Relaxed surfaces of Sn2S3 (Pnma)

Miller indices refer to the conventional cell with roughly a = 8.7 Å, b = 3.7 Å, c = 13.8 Å. A slab's termination, or an adsorbate's site, needn't be the most stable one. Unless it was free, the lattice is the bulk crystal's, which may come from another functional.

A (001) slab (12 S and 8 Sn atoms), relaxed in r2SCAN+rVV10:
20
Lattice="3.7375 0 0 0 8.6812 0 0 0 27.0192" pbc="T T F"
S 0.934 6.893 6.852
Sn 2.803 8.582 7.579
S 2.803 4.062 8.363
Sn 0.934 5.701 9.06
S 0.934 1.366 9.928
S 2.803 7.286 9.87
Sn 2.803 2.952 10.679
S 0.934 4.595 11.402
Sn 0.934 0.111 12.336
S 2.803 1.859 12.947
S 2.803 6.199 14.072
Sn 0.934 4.452 14.683
S 0.934 0.254 15.617
Sn 2.803 7.292 16.34
S 2.803 2.946 17.15
S 0.934 5.707 17.091
Sn 0.934 1.36 17.959
S 2.803 8.403 18.656
Sn 2.803 4.242 19.44
S 0.934 2.552 20.167

A (101) slab (24 S and 16 Sn atoms), relaxed in r2SCAN+rVV10:
40
Lattice="3.7375 0 0 0 16.2357 0 0 0 31.3655" pbc="T T F"
Sn 0.934 15.352 7.143
S 2.803 0.694 8
S 0.934 6.483 9.177
Sn 0.934 3.82 9.47
S 0.934 14.224 9.472
Sn 2.803 15.8 10.306
Sn 2.803 6.698 10.908
S 2.803 9.217 10.855
S 0.934 1.158 11.131
S 2.803 4.17 11.236
S 0.934 11.876 12.464
S 2.803 14.783 12.622
S 0.934 6.827 12.736
Sn 0.934 9.403 12.66
Sn 0.934 0.117 13.541
Sn 2.803 12.192 14.29
S 2.803 1.625 14.37
S 2.803 9.489 14.428
Sn 0.934 4.409 14.525
S 2.803 5.841 15.683
S 0.934 15.037 15.682
Sn 2.803 0.233 16.84
S 0.934 11.389 16.938
S 0.934 3.017 16.996
Sn 0.934 8.685 17.076
Sn 2.803 4.525 17.825
S 2.803 14.05 18.63
S 0.934 6.095 18.744
Sn 2.803 11.474 18.705
S 2.803 9.002 18.901
S 0.934 0.472 20.13
S 2.803 3.484 20.234
S 0.934 11.661 20.511
Sn 0.934 14.179 20.457
Sn 0.934 5.077 21.06
Sn 2.803 0.822 21.896
S 2.803 6.653 21.893
S 2.803 14.394 22.188
S 0.934 3.948 23.365
Sn 2.803 5.526 24.222

A (102) slab (24 S and 16 Sn atoms), relaxed in r2SCAN+rVV10 with the first 20 atoms held:
40
Lattice="3.7375 0 0 0 22.1289 0 0 0 28.7554" pbc="T T F"
S 0.934 12.191 12.412
Sn 0.934 4.889 12.522
S 2.803 21.083 12.694
Sn 0.934 0.698 13.092
S 2.803 6.642 13.133
S 2.803 15.262 13.059
S 2.803 2.386 13.407
Sn 0.934 9.656 13.49
S 0.934 18.284 13.59
Sn 2.803 12.888 13.981
Sn 0.934 16.052 14.663
S 2.803 10.656 15.055
S 0.934 4.425 15.238
Sn 2.803 19.284 15.155
S 0.934 0.169 15.511
Sn 2.803 6.114 15.553
S 0.934 13.678 15.585
S 0.934 7.857 15.951
Sn 2.803 1.923 16.123
S 2.803 16.749 16.233
Sn 0.934 20.213 7.261
S 2.803 21.966 7.654
S 0.934 19.767 9.816
Sn 2.803 21.512 10.163
S 0.934 1.14 10.553
S 0.934 18.949 18.014
S 2.803 5.793 18.152
Sn 0.934 7.564 18.481
S 2.803 22.003 18.638
S 2.803 9.32 18.766
Sn 0.934 16.453 18.876
S 0.934 2.906 19.147
Sn 2.803 19.596 19.656
Sn 0.934 0.609 20.287
S 2.803 17.269 20.553
Sn 2.803 3.803 20.702
S 0.934 7.211 21.014
Sn 2.803 8.982 21.336
S 0.934 20.404 21.271
S 2.803 1.415 21.853

A (001) slab (24 S and 16 Sn atoms), relaxed in r2SCAN+rVV10 with the first 22 atoms held:
40
Lattice="3.7375 0 0 0 8.6812 0 0 0 40.739" pbc="T T F"
S 2.803 1.802 13.019
S 2.803 6.143 14
Sn 0.934 4.388 14.608
S 0.934 0.162 15.458
Sn 2.803 7.229 16.226
S 2.803 2.973 16.854
S 0.934 5.708 17.026
Sn 0.934 1.453 17.653
S 2.803 8.52 18.422
Sn 2.803 4.293 19.271
S 0.934 2.538 19.879
S 0.934 6.879 20.86
Sn 2.803 8.634 21.468
S 2.803 4.179 22.317
Sn 0.934 5.793 23.086
S 0.934 1.368 23.713
S 2.803 7.314 23.885
Sn 2.803 2.888 24.513
S 0.934 4.502 25.282
Sn 0.934 0.047 26.131
S 2.803 1.802 26.739
S 2.803 6.143 27.72
S 0.934 6.833 6.883
Sn 2.803 8.52 7.614
S 2.803 4.001 8.408
Sn 0.934 5.641 9.091
S 2.803 7.224 9.903
S 0.934 1.315 9.96
Sn 2.803 2.884 10.728
S 0.934 4.532 11.44
Sn 0.934 0.053 12.38
Sn 0.934 4.394 28.359
S 0.934 0.191 29.299
Sn 2.803 7.225 30.011
S 2.803 2.883 30.836
S 0.934 5.656 30.779
Sn 0.934 1.3 31.648
S 2.803 8.341 32.331
Sn 2.803 4.179 33.125
S 0.934 2.493 33.856
